Relaxed structures from a DFT study of these cases:
- H2 adsorbed on amorphous TiO2 with 4.1 OH per nm², carrying the product of Ru(dmbd)(CO)3 → Ru(dmbd)(CO)2* + CO
- the reaction Ru(dmbd)(CO)2* + H2 → Ru(dmbd)(CO)2(H2) (which leaves the surface) on amorphous TiO2 with 4.1 OH per nm², carrying the product of Ru(dmbd)(CO)3 → Ru(dmbd)(CO)2* + CO
- the reaction Ru(dmbd)(CO)2* + H2 → RuH(CO)2(dmbd·H)* (and then RuC8H12O2 leaves to the gas) on amorphous TiO2 with 4.1 OH per nm², carrying the product of Ru(dmbd)(CO)3 → Ru(dmbd)(CO)2* + CO
- the reaction Ru(dmbd)(CO)2* + H2 → Ru(dmbd)(CO)(H2)* + CO on amorphous TiO2 with 4.1 OH per nm², carrying the product of Ru(dmbd)(CO)3 → Ru(dmbd)(CO)2* + CO

They can include metastable forms and reference structures, such as a clean host or a free molecule. Learned potentials proposed many of the starting structures, and made any amorphous part.

A slab (C8H18O77RuTi36), relaxed in r2SCAN+rVV10 with the first 47 atoms held:
140
Lattice="13 0 0 -6.5 11.2583 0 0 0 30" pbc="T T F"
O 7.145 3.862 6
O -3.152 5.491 6.403
O 4.19 3.112 6.476
O 3.922 0.177 6.751
Ti 8.773 4.061 6.781
O -2.293 8.465 6.923
O 9.6 2.466 7.042
Ti 5.65 3.967 7.07
Ti -2.344 6.75 7.475
Ti 3.905 1.723 7.724
O 5.365 5.664 7.66
Ti -2.189 10.043 7.885
O -0.652 6.258 7.987
Ti 9.406 1.253 8.396
O 8.118 4.448 8.43
O 4.618 8.38 8.356
O 4.009 11.092 8.418
O 5.609 2.754 8.466
O 7.615 0.843 8.588
O 2.293 1.978 8.579
O -0.467 9.516 8.633
O -3.709 9.711 8.83
Ti 5.281 6.845 9.042
O 4.681 0.531 9.054
O -3.212 6.684 9.059
O 7.301 7.459 9.077
O 1.489 4.777 9.332
O 6.505 10.214 9.357
Ti 4.756 9.804 9.48
Ti 6.247 1.338 9.596
Ti 8.244 5.801 9.605
Ti 0.101 5.889 9.558
Ti -5.105 9.102 9.731
O 9.809 2.031 9.945
O 3.756 6.204 9.909
Ti 1.299 1.832 10.098
Ti 0.307 9.35 10.187
O 2.165 9.78 10.227
O -0.526 1.768 10.281
O 6.402 5.481 10.282
O 0.693 7.411 10.531
Ti 2.87 4.807 10.566
O -1.097 5.112 10.661
O 4.293 3.589 10.766
O 5.373 8.192 10.752
O -0.17 11.157 10.923
O 1.778 0.325 10.963
O 6.78 2.571 11.078
Ti 10.988 1.423 11.198
O 8.895 5.036 11.155
O 1.808 3.079 11.347
O -1.384 8.985 11.271
O 4.391 10.718 11.277
Ti 5.804 4.261 11.449
O -4.39 8.77 11.433
Ti -2.457 4.946 11.829
Ti 2.667 10.134 11.954
O 10.696 3.055 12.142
O 1.954 5.527 12.096
O 8.787 0.73 12.152
Ti 1.517 7.3 12.289
O 3.123 8.138 12.347
Ti -2.837 8.578 12.33
O 4.678 5.591 12.36
Ti 5.079 7.505 12.367
O 0.932 9.356 12.433
O -2.447 6.767 12.514
Ti -0.748 10.426 12.612
Ti 2.145 0.076 12.734
Ti 7.473 1.85 12.679
O -2.693 10.612 12.74
O 6.801 6.988 12.982
O 11.908 1.192 13.081
Ti 1.869 3.378 13.221
O 6.315 3.901 13.33
O 6.292 0.725 13.448
O 5.453 8.972 13.482
O 2.154 1.63 13.599
O -5.597 10.344 13.633
O -2.214 4.751 13.772
Ti -1.454 3.001 13.877
O 0.51 6.902 13.875
Ti 5.417 10.808 13.921
O 0.259 3.678 13.955
H 0.291 5.963 13.999
Ti 7.31 8.351 14.03
O -1.172 9.127 13.952
O 3.479 10.499 14.025
O 8.376 2.619 14.131
O -3.781 8.18 14.057
O 3.229 4.043 14.222
Ti 4.759 4.969 14.191
Ti -2.937 6.429 14.41
O 4.324 6.711 14.629
H 7.086 0.407 15.025
O 8.525 5.606 14.984
Ti 7.458 4.178 15.055
Ti -0.377 8.241 15.267
O 10.779 2.45 15.386
O 1.317 8.963 15.429
O -1.643 6.82 15.54
O 7.863 0.385 15.611
Ti 2.698 10.084 15.643
O 5.769 11.168 15.64
O 5.1 1.903 15.744
O 5.88 4.786 15.677
O 6.72 8.027 15.691
Ti 9.057 1.912 15.804
Ti 4.986 7.558 16.123
H 6.588 10.918 16.106
C 4.917 0.962 16.394
O 3.934 8.988 16.418
O 8.16 3.242 16.54
H 10.806 0.34 16.847
O 9.833 0.37 16.824
H 1.213 6.722 16.803
H 0.602 6.295 16.853
O -1.05 9 16.863
O -4.852 10.634 16.946
C -3.709 10.653 17.163
H -1.695 8.4 17.255
H 5.271 5.666 17.528
O 4.875 6.546 17.608
Ru -1.942 10.909 17.678
H 6.659 2.426 18.484
H 7.766 1.074 18.735
H 4.268 2.221 18.775
H 1.337 10.281 18.847
C 4.345 1.191 19.113
C 6.886 1.581 19.132
H 0.458 8.784 19.189
C 5.698 0.68 19.267
C 0.599 9.818 19.503
C -0.712 10.546 19.51
H -1.862 8.735 19.631
C -1.948 9.818 19.6
H 3.593 0.938 19.855
H 7.155 1.985 20.114
H -2.764 10.206 20.197
H 1.019 9.802 20.513

A slab (C8H16O77RuTi36), relaxed in r2SCAN+rVV10 with the first 47 atoms held:
138
Lattice="13 0 0 -6.5 11.2583 0 0 0 30" pbc="T T F"
O 7.145 3.862 6
O -3.152 5.491 6.403
O 4.19 3.112 6.476
O 3.922 0.177 6.751
Ti 8.773 4.061 6.781
O -2.293 8.465 6.923
O 9.6 2.466 7.042
Ti 5.65 3.967 7.07
Ti -2.344 6.75 7.475
Ti 3.905 1.723 7.724
O 5.365 5.664 7.66
Ti -2.189 10.043 7.885
O -0.652 6.258 7.987
Ti 9.406 1.253 8.396
O 8.118 4.448 8.43
O 4.618 8.38 8.356
O 4.009 11.092 8.418
O 5.609 2.754 8.466
O 7.615 0.843 8.588
O 2.293 1.978 8.579
O -0.467 9.516 8.633
O -3.709 9.711 8.83
Ti 5.281 6.845 9.042
O 4.681 0.531 9.054
O -3.212 6.684 9.059
O 7.301 7.459 9.077
O 1.489 4.777 9.332
O 6.505 10.214 9.357
Ti 4.756 9.804 9.48
Ti 6.247 1.338 9.596
Ti 8.244 5.801 9.605
Ti 0.101 5.889 9.558
Ti -5.105 9.102 9.731
O 9.809 2.031 9.945
O 3.756 6.204 9.909
Ti 1.299 1.832 10.098
Ti 0.307 9.35 10.187
O 2.165 9.78 10.227
O -0.526 1.768 10.281
O 6.402 5.481 10.282
O 0.693 7.411 10.531
Ti 2.87 4.807 10.566
O -1.097 5.112 10.661
O 4.293 3.589 10.766
O 5.373 8.192 10.752
O -0.17 11.157 10.923
O 1.778 0.325 10.963
O 6.778 2.567 11.068
Ti 10.99 1.43 11.202
O 8.903 5.05 11.159
O 1.808 3.083 11.337
O -1.379 8.981 11.274
O 4.396 10.719 11.294
Ti 5.809 4.256 11.445
O -4.373 8.734 11.414
Ti -2.453 4.955 11.841
Ti 2.653 10.141 11.958
O 8.756 0.726 12.149
O 10.687 3.066 12.146
O 1.957 5.515 12.102
Ti 1.511 7.294 12.29
O 3.116 8.119 12.348
Ti -2.834 8.57 12.329
O 4.689 5.565 12.384
Ti 5.07 7.481 12.356
O 0.929 9.357 12.437
O -2.428 6.763 12.546
Ti -0.76 10.428 12.613
Ti 2.132 0.073 12.727
Ti 7.442 1.853 12.687
O -2.704 10.605 12.728
O 6.809 6.976 12.952
O 11.891 1.204 13.07
Ti 1.857 3.391 13.21
O 6.362 3.863 13.311
O 6.256 0.74 13.472
O 5.399 8.902 13.525
O -5.68 10.303 13.467
O 2.095 1.634 13.572
O -2.229 4.751 13.8
Ti 5.393 10.78 13.848
Ti -1.463 3 13.883
O 0.247 3.692 13.946
O 0.497 6.891 13.864
H 0.253 5.956 13.974
Ti 7.301 8.341 13.994
O -1.174 9.146 13.958
O 3.462 10.487 13.999
O 8.386 2.563 14.149
O -3.787 8.176 14.05
O 3.252 3.989 14.214
Ti 4.781 4.915 14.213
Ti -2.947 6.435 14.439
O 4.377 6.628 14.709
H 7.094 0.344 15.019
O 8.514 5.595 14.994
Ti 7.502 4.122 15.068
Ti -0.386 8.235 15.267
O 10.786 2.418 15.392
O 1.384 8.843 15.414
O 7.842 0.307 15.643
O -1.639 6.868 15.563
Ti 2.712 10.014 15.622
O 5.813 11.117 15.562
O 5.88 4.584 15.692
O 6.771 8.023 15.675
Ti 9.078 1.844 15.811
O -4.387 10.949 15.847
H -6.254 11.064 15.844
Ti 5.051 7.56 16.146
O 3.976 8.977 16.417
O 8.19 3.17 16.556
C -3.654 10.415 16.587
O 9.85 0.305 16.808
O -0.804 9.19 16.836
H 10.82 0.267 16.86
H -0.122 9.808 17.121
H 5.477 5.702 17.604
O 5.023 6.555 17.631
H 3.13 1.925 18.001
H 4.896 1.933 17.989
C -3.521 8.022 17.983
Ru -2.653 9.703 17.957
H 6.56 0.624 18.12
O 8.865 7.053 18.079
C 4.018 1.716 18.598
H 1.84 0.117 19.001
H 0.743 10.493 19.001
C 6.525 0.057 19.053
C 3.987 0.308 19.112
C -3.766 10.861 19.341
H 4.017 2.42 19.437
C -1.348 10.805 19.389
H 6.88 0.724 19.844
H -0.646 8.833 19.887
C -1.529 9.462 19.857
H -3.918 10.339 20.281
H -2.259 9.245 20.626
